Relaxed structures: Ni3In with Au on 7 of 18 Ni sites and Sb on 3 of 6 In sites

The cell and atoms relaxed within their starting symmetry. The learned potential PET-MAD chose the sites of any additives.

The crystal (Au7In3Ni11Sb3), relaxed in r2SCAN:
24
Lattice="7.16 0.1129 -0.0113 0.6713 7.0688 -0.0142 0.5548 0.5067 7.173" pbc="T T T"
Ni 3.335 1.765 0.222
In 5.697 2.944 0.609
Au 2.337 6.828 0.642
Au 7.262 5.24 0.685
Au 1.203 2.614 1.525
Au 3.451 4.223 1.768
In 4.823 6.921 1.931
Ni 6.662 0.747 2.077
Ni 4.602 2.16 3.035
Ni 1.936 0.782 3.154
Au 5.78 4.624 3.214
Sb 1.285 5.648 3.344
Ni 2.295 3.312 3.983
Sb 7.039 2.184 4.174
Ni 3.698 5.801 4.221
Ni 6.273 7.058 4.279
Sb 3.411 1.175 5.132
Ni 4.882 3.321 5.291
Ni 7.401 4.538 5.335
Ni 1.733 6.89 5.476
Ni 1.333 2.262 6.248
In 2.734 4.515 6.319
Au 5.28 5.719 6.381
Au 6.181 0.987 6.726
